Relaxed structures from a DFT study of rutile TiO2; (100) film at -3% biaxial strain

They can include metastable forms, forms that only their symmetry keeps from distorting, and reference structures, such as a clean host or a free molecule. Many lattices were held, and may come from another functional. Learned potentials proposed many of the starting structures, and made any amorphous part.

A crystal, started in the rutile structure (TiO2), relaxed in PBEsol while clamped as a (100) film:
{"group": "Pnnm", "cell": {"a": 4.455, "b": 4.758, "c": 2.851}, "sites": [["O", "4g", 0.214, 0.1808, 0], ["Ti", "2b", 0, 0, 0.5]]}

A crystal, started in the rutile structure (TiO2), relaxed in r2SCAN+rVV10 while clamped as a (100) film:
{"group": "Pnnm", "cell": {"a": 4.446, "b": 4.75, "c": 2.862}, "sites": [["O", "4g", 0.215, 0.1799, 0], ["Ti", "2b", 0, 0, 0.5]]}

A crystal, started in the rutile structure (TiO2), relaxed in LDA while clamped as a (100) film:
{"group": "Pnnm", "cell": {"a": 4.415, "b": 4.719, "c": 2.832}, "sites": [["O", "4g", 0.2161, 0.18, 0], ["Ti", "2b", 0, 0, 0.5]]}
